Relaxed structures: La2SbO2

Films of La2SbO2 with (101) faces were cut to different thicknesses. Each has the bulk's composition, and bare surfaces. Indices refer to the conventional cell of the ordered crystal (I4/mmm). The in-plane lattice was held at the bulk's, and all atoms relaxed.

The (101) surface of La2SbO2 (I4/mmm), 3.8 Å film, relaxed in r2SCAN:
5
Lattice="4.0534 0 0 -2.0267 7.3147 0 0 0 15.6027" pbc="T T F"
O 0 2.441 6.791
La 2.027 1.369 6.929
Sb 2.027 6.188 7.801
La 0 3.693 8.674
O 2.027 2.621 8.812

The (101) surface of La2SbO2 (I4/mmm), 3.8 Å film, relaxed in PBEsol:
5
Lattice="4.006 0 0 -2.003 7.2183 0 0 0 15.6027" pbc="T T F"
O 0 2.416 6.798
La 2.003 1.346 6.925
Sb 2.003 6.107 7.801
La 0 3.649 8.678
O 2.003 2.579 8.805

The (101) surface of La2SbO2 (I4/mmm), 7.7 Å film, relaxed in r2SCAN:
10
Lattice="4.0534 0 0 -2.0267 7.3147 0 0 0 19.4513" pbc="T T F"
O 0 1.987 6.664
La 2.027 0.915 6.812
Sb 2.027 6.011 8.351
O 2.027 2.047 8.719
La 0 3.293 8.736
La 2.027 0.642 10.716
O 0 1.888 10.733
Sb 2.027 5.239 11.1
La 0 3.02 12.639
O 2.027 1.948 12.788

The (101) surface of La2SbO2 (I4/mmm), 7.7 Å film, relaxed in PBEsol:
10
Lattice="4.006 0 0 -2.003 7.2183 0 0 0 19.4513" pbc="T T F"
O 0 1.976 6.688
La 2.003 0.901 6.827
Sb 2.003 5.954 8.365
O 2.003 2.018 8.728
La 0 3.256 8.751
La 2.003 0.627 10.701
O 0 1.865 10.723
Sb 2.003 5.148 11.087
La 0 2.982 12.625
O 2.003 1.907 12.763
